Relaxed surfaces of STa8Sb (P4mm)

Miller indices refer to the conventional cell with roughly a = 3.4 Å, c = 16.2 Å. A slab's termination, or an adsorbate's site, needn't be the most stable one. Unless it was free, the lattice is the bulk crystal's, which may come from another functional.

A (001) slab (1 S, 1 Sb and 8 Ta atoms), relaxed in r2SCAN with the first 4 atoms held:
10
Lattice="3.3658 0 0 0 3.3658 0 0 0 28.6643" pbc="T T F"
Ta 1.683 1.683 11.629
Ta 0 0 13.268
Ta 1.683 1.683 14.863
Ta 0 0 16.5
S 0 0 7.371
Ta 1.683 1.683 8.387
Ta 0 0 10.046
Ta 1.683 1.683 18.111
Ta 0 0 19.633
Sb 1.683 1.683 21.218

A (110) slab (5 S, 5 Sb and 40 Ta atoms), relaxed in r2SCAN:
50
Lattice="4.7599 0 0 0 16.1957 0 0 0 24.4199" pbc="T T F"
Sb 0 13.123 6.564
S 2.38 0.389 7.223
Ta 2.38 11.987 7.439
Ta 0 10.449 7.537
Ta 2.38 2.83 7.556
Ta 2.38 8.983 7.628
Ta 0 1.158 7.65
Ta 0 4.263 7.652
Ta 2.38 5.883 7.668
Ta 0 7.37 7.673
Sb 2.38 13.798 9.603
Ta 0 12.26 9.7
Ta 2.38 0.807 9.831
S 0 16.149 9.798
Ta 0 2.593 9.895
Ta 2.38 4.209 9.94
Ta 0 5.824 9.946
Ta 2.38 7.451 9.943
Ta 0 9.074 9.938
Ta 2.38 10.683 9.856
Ta 0 0.76 12.21
Ta 2.38 2.515 12.21
Ta 0 4.122 12.21
Ta 2.38 5.775 12.21
Ta 0 7.46 12.21
Ta 2.38 9.172 12.21
Ta 0 10.78 12.21
Ta 2.38 12.339 12.21
Sb 0 13.786 12.21
S 2.38 16.118 12.21
Ta 0 2.593 14.525
Ta 2.38 4.209 14.479
Ta 0 5.824 14.474
Ta 2.38 7.451 14.477
Ta 0 9.074 14.482
Ta 2.38 0.807 14.588
Ta 2.38 10.683 14.564
S 0 16.149 14.622
Ta 0 12.26 14.72
Sb 2.38 13.798 14.816
Ta 0 7.37 16.747
Ta 0 1.158 16.77
Ta 0 4.263 16.768
Ta 2.38 5.883 16.752
Ta 2.38 8.983 16.791
Ta 2.38 2.83 16.864
Ta 0 10.449 16.883
Ta 2.38 11.987 16.981
S 2.38 0.389 17.197
Sb 0 13.123 17.856

A (112) slab (5 S, 5 Sb and 40 Ta atoms), relaxed in r2SCAN with the first 21 atoms held:
50
Lattice="4.7599 0 0 0 16.8807 0 0 0 27.9148" pbc="T T F"
Ta 0 6.446 11.824
S 0 15.543 12.017
Ta 2.38 8.016 12.285
Ta 2.38 16.352 12.255
Ta 0 9.546 12.735
Ta 0 1.158 12.75
Ta 2.38 2.671 13.195
Ta 2.38 11.036 13.173
Sb 0 12.539 13.615
Ta 0 4.244 13.657
Ta 2.38 5.774 14.107
S 2.38 14.872 14.3
Ta 0 15.681 14.538
Ta 0 7.345 14.569
Ta 2.38 0.487 15.034
Ta 2.38 8.875 15.018
Ta 0 2 15.478
Ta 0 10.364 15.456
Ta 2.38 3.573 15.941
Sb 2.38 11.868 15.898
Ta 0 5.103 16.39
S 0 0.417 7.385
Ta 2.38 1.099 8.005
Ta 0 2.71 8.324
Ta 2.38 4.057 8.803
Ta 0 5.616 9.233
Ta 2.38 7.047 9.668
S 2.38 16.165 9.714
Ta 0 0.255 10.022
Ta 0 8.63 10.112
Ta 2.38 1.846 10.536
Ta 2.38 10.067 10.474
Sb 2.38 12.902 10.51
Ta 0 11.563 10.938
Ta 0 3.387 11.004
Ta 2.38 4.918 11.445
Ta 2.38 15.239 16.701
Ta 2.38 6.649 16.763
S 0 14.454 16.898
Ta 0 8.168 17.301
Ta 0 16.861 17.333
Ta 2.38 1.385 17.661
Ta 2.38 9.646 17.876
Ta 0 2.94 18.108
Sb 0 11.046 18.385
Ta 2.38 4.406 18.522
Ta 0 5.93 19.023
Ta 2.38 7.315 19.446
Ta 0 8.738 20.019
Sb 2.38 9.468 21.239

A (112) slab (8 S, 8 Sb and 64 Ta atoms), relaxed in r2SCAN with the first 22 atoms held:
80
Lattice="4.7599 0 0 0 16.8807 0 0 0 34.7649" pbc="T T F"
Ta 2.38 0.487 15.034
Ta 2.38 8.875 15.018
Ta 0 2 15.478
Ta 0 10.364 15.456
Ta 2.38 3.573 15.941
Sb 2.38 11.868 15.898
Ta 0 5.103 16.39
S 0 14.201 16.584
Ta 2.38 15.01 16.821
Ta 2.38 6.674 16.852
Ta 0 8.204 17.302
Ta 0 16.697 17.317
Ta 2.38 9.693 17.739
Ta 2.38 1.329 17.762
Ta 0 2.902 18.224
Sb 0 11.197 18.181
Ta 2.38 4.432 18.674
S 2.38 13.53 18.867
Ta 0 6.003 19.136
Ta 0 14.338 19.105
Ta 2.38 7.533 19.585
Ta 2.38 16.026 19.601
S 0 0.412 7.351
Ta 2.38 1.077 7.999
Ta 0 2.688 8.349
Ta 2.38 4.019 8.851
Ta 0 5.556 9.315
Ta 2.38 6.948 9.725
S 2.38 16.136 9.694
Ta 0 0.228 9.977
Ta 0 8.491 10.132
Sb 2.38 12.714 10.261
Ta 2.38 9.897 10.464
Ta 2.38 1.814 10.552
Ta 0 11.4 10.808
Ta 0 3.327 11.052
Ta 2.38 4.85 11.527
S 0 15.469 11.923
Ta 0 6.37 11.967
Ta 2.38 16.382 12.224
Ta 2.38 7.908 12.39
Ta 0 1.098 12.769
Ta 0 9.469 12.756
Ta 2.38 11.037 13.047
Ta 2.38 2.613 13.245
Sb 0 12.505 13.417
Ta 0 4.19 13.717
Ta 2.38 5.747 14.175
S 2.38 14.86 14.239
Ta 0 15.694 14.496
Ta 0 7.349 14.614
Ta 0 0.644 19.989
Ta 0 9.025 20.089
Ta 2.38 2.221 20.44
Sb 2.38 10.503 20.557
Ta 0 3.789 20.9
S 0 12.822 21.124
Ta 2.38 5.376 21.42
Ta 2.38 13.607 21.384
Ta 0 15.349 21.813
Ta 0 6.908 21.931
Ta 2.38 0.023 22.211
Ta 2.38 8.364 22.47
Ta 0 1.571 22.63
Sb 0 9.82 22.96
Ta 2.38 3.092 23.09
Ta 0 13.209 23.529
Ta 0 4.616 23.574
S 2.38 12.441 23.766
Ta 2.38 14.86 24.085
Ta 2.38 6.105 24.186
Ta 0 16.256 24.417
Ta 0 7.555 24.843
Ta 2.38 0.908 24.851
Ta 0 2.329 25.268
Sb 2.38 8.923 25.429
Ta 2.38 3.804 25.804
Ta 0 5.152 26.29
Ta 2.38 6.533 26.937
Sb 0 7.216 28.188

A (310) slab (10 S, 10 Sb and 80 Ta atoms), relaxed in r2SCAN:
100
Lattice="10.6435 0 0 0 16.1957 0 0 0 24.4792" pbc="T T F"
Sb 1.366 3.266 6.529
S 6.603 15.682 7.316
Ta 6.145 4.536 7.496
Ta 0.875 5.748 7.575
Sb 8.521 2.987 7.711
Ta 6.196 7.314 7.726
Ta 0.903 11.909 7.68
Ta 6.159 13.348 7.656
Ta 0.972 14.712 7.741
Ta 0.953 8.758 7.778
Ta 6.255 10.376 7.767
Ta 3.141 4.134 8.424
S 3.128 15.898 8.369
Ta 8.396 5.713 8.547
Ta 3.142 7.153 8.537
Ta 8.467 11.989 8.537
Ta 8.468 8.84 8.568
Ta 3.129 10.332 8.55
Ta 3.216 13.369 8.568
Ta 8.556 15.008 8.644
Sb 5.318 2.488 9.27
Ta 10.58 3.953 9.349
Ta 5.29 15.317 9.502
S 10.586 16.15 9.541
Ta 5.285 5.591 9.682
Ta 10.619 7.155 9.693
Ta 5.293 8.769 9.721
Ta 10.642 10.379 9.691
Ta 5.295 11.944 9.725
Ta 0.005 13.505 9.755
Sb 2.097 2.41 10.451
Ta 7.438 3.957 10.535
S 7.435 0.038 10.584
Ta 2.099 5.464 10.613
Ta 2.143 8.744 10.64
Ta 7.439 7.142 10.695
Ta 7.469 10.382 10.67
Ta 2.147 11.997 10.697
Ta 7.445 13.608 10.654
Ta 2.102 15.408 10.663
Sb 9.552 2.443 11.616
S 4.259 0.066 11.652
Ta 4.246 3.85 11.721
Ta 9.552 5.465 11.686
Ta 4.232 7.052 11.746
Ta 9.574 8.765 11.717
Ta 4.236 10.381 11.742
Ta 4.247 13.648 11.687
Ta 9.585 15.415 11.746
Ta 9.567 12.03 11.754
Ta 1.09 7.052 12.733
Ta 1.085 10.381 12.738
Ta 6.398 12.03 12.725
Ta 6.38 15.415 12.733
S 1.062 0.066 12.827
Ta 1.076 3.85 12.758
Ta 6.414 5.465 12.793
Ta 6.391 8.765 12.762
Ta 1.075 13.648 12.792
Sb 6.414 2.443 12.863
Ta 8.526 7.142 13.784
Ta 3.179 8.744 13.84
Ta 8.496 10.382 13.81
Ta 3.175 11.997 13.782
Ta 8.52 13.608 13.825
Ta 3.22 15.408 13.816
S 8.531 0.038 13.895
Ta 8.527 3.957 13.944
Ta 3.223 5.464 13.866
Sb 3.225 2.41 14.029
Ta 5.317 13.505 14.724
Ta 0.036 5.591 14.797
Ta 5.346 7.155 14.786
Ta 0.029 8.769 14.758
Ta 5.323 10.379 14.788
Ta 0.027 11.944 14.755
S 5.379 16.15 14.939
Ta 0.032 15.317 14.977
Ta 5.385 3.953 15.13
Sb 0.004 2.488 15.209
Ta 7.409 15.008 15.835
Ta 7.569 5.713 15.932
Ta 2.18 7.153 15.942
Ta 7.497 8.84 15.911
Ta 2.193 10.332 15.929
Ta 7.498 11.989 15.942
Ta 2.106 13.369 15.911
Ta 2.181 4.134 16.055
S 2.194 15.898 16.11
Ta 4.369 8.758 16.701
Ta 9.71 10.376 16.712
Ta 4.349 14.712 16.738
Sb 7.444 2.987 16.768
Ta 9.77 7.314 16.753
Ta 4.418 11.909 16.799
Ta 9.806 13.348 16.823
Ta 4.446 5.748 16.904
Ta 9.82 4.536 16.983
S 9.362 15.682 17.163
Sb 3.956 3.266 17.95

A (111) slab (5 S, 5 Sb and 40 Ta atoms), relaxed in r2SCAN with the first 18 atoms held:
50
Lattice="4.7599 0 0 2.38 16.3696 0 0 0 26.3199" pbc="T T F"
Ta 2.38 8.613 11.121
Ta 4.76 10.19 11.352
Ta 2.38 11.726 11.578
Sb 4.76 13.277 11.806
S 2.38 15.682 12.159
Ta 2.38 0.147 12.282
Ta 4.76 1.886 12.538
Ta 2.38 3.447 12.767
Ta 4.76 5.068 13.005
Ta 2.38 6.647 13.237
Ta 4.76 8.267 13.475
Ta 2.38 9.844 13.707
Ta 4.76 11.38 13.933
Sb 2.38 12.93 14.161
S 4.76 15.336 14.514
Ta 2.38 16.17 14.637
Ta 2.38 1.54 14.892
Ta 4.76 3.101 15.122
S 4.76 0.449 7.285
Ta 2.38 1.172 7.833
Ta 4.76 2.823 7.955
Ta 2.38 4.225 8.238
Ta 4.76 5.836 8.465
Ta 2.38 7.301 8.66
Sb 2.38 13.25 8.685
Ta 4.76 8.925 8.892
Ta 2.38 10.414 9.041
Ta 4.76 11.952 9.289
S 4.76 16.007 9.783
Ta 4.76 0.563 9.939
Ta 2.38 2.266 10.247
Ta 4.76 3.858 10.507
Ta 2.38 5.443 10.725
Ta 4.76 7.026 10.939
Ta 2.38 4.707 15.29
Ta 4.76 6.288 15.523
Ta 2.38 7.889 15.733
Ta 4.76 9.471 16.046
Ta 2.38 11.014 16.416
Sb 4.76 12.541 16.744
Ta 4.76 16.045 16.846
S 2.38 15.292 17.129
Ta 4.76 1.368 17.244
Ta 2.38 2.817 17.362
Ta 4.76 4.412 17.582
Ta 2.38 5.897 17.758
Ta 4.76 7.481 18.033
Ta 2.38 8.914 18.297
Ta 4.76 10.423 18.633
Sb 2.38 11.343 19.716

A (113) slab (5 S, 5 Sb and 40 Ta atoms), relaxed in r2SCAN with the first 28 atoms held:
50
Lattice="4.7599 0 0 2.38 17.6997 0 0 0 29.1633" pbc="T T F"
Ta 2.38 9.745 11.744
S 2.38 15.784 11.805
Ta 2.38 4.367 11.975
Ta 4.76 16.555 12.146
Ta 4.76 11.165 12.37
Ta 4.76 5.827 12.618
Ta 4.76 0.464 12.855
Sb 2.38 12.599 13.002
Ta 2.38 7.325 13.279
Ta 2.38 1.908 13.491
Ta 4.76 8.784 13.922
S 4.76 14.824 13.983
Ta 4.76 3.407 14.152
Ta 2.38 15.595 14.323
Ta 2.38 10.205 14.548
Ta 2.38 4.867 14.796
Ta 4.76 17.204 15.033
Sb 4.76 11.639 15.18
Ta 4.76 6.365 15.456
Ta 4.76 0.948 15.669
Ta 2.38 7.824 16.1
S 2.38 13.864 16.161
Ta 2.38 2.447 16.33
Ta 4.76 14.635 16.501
Ta 4.76 9.245 16.726
Ta 4.76 3.907 16.974
Ta 2.38 16.244 17.21
Sb 2.38 10.679 17.358
S 4.76 0.385 7.438
Ta 2.38 0.983 8.147
Ta 4.76 2.552 8.653
Ta 2.38 3.818 9.286
S 4.76 16.638 9.61
Ta 4.76 5.357 9.945
Ta 2.38 17.609 10.023
Ta 2.38 6.749 10.557
Ta 2.38 1.413 10.742
Ta 4.76 8.263 11.215
Ta 4.76 2.903 11.392
Ta 2.38 5.369 17.544
Ta 4.76 17.673 17.734
Ta 4.76 6.803 18.272
Ta 4.76 1.478 18.374
Ta 2.38 2.884 18.995
Ta 2.38 8.183 19.032
Ta 4.76 4.344 19.689
Sb 4.76 9.502 19.73
Ta 2.38 5.667 20.28
Ta 4.76 7 21.041
Sb 2.38 7.564 22.343
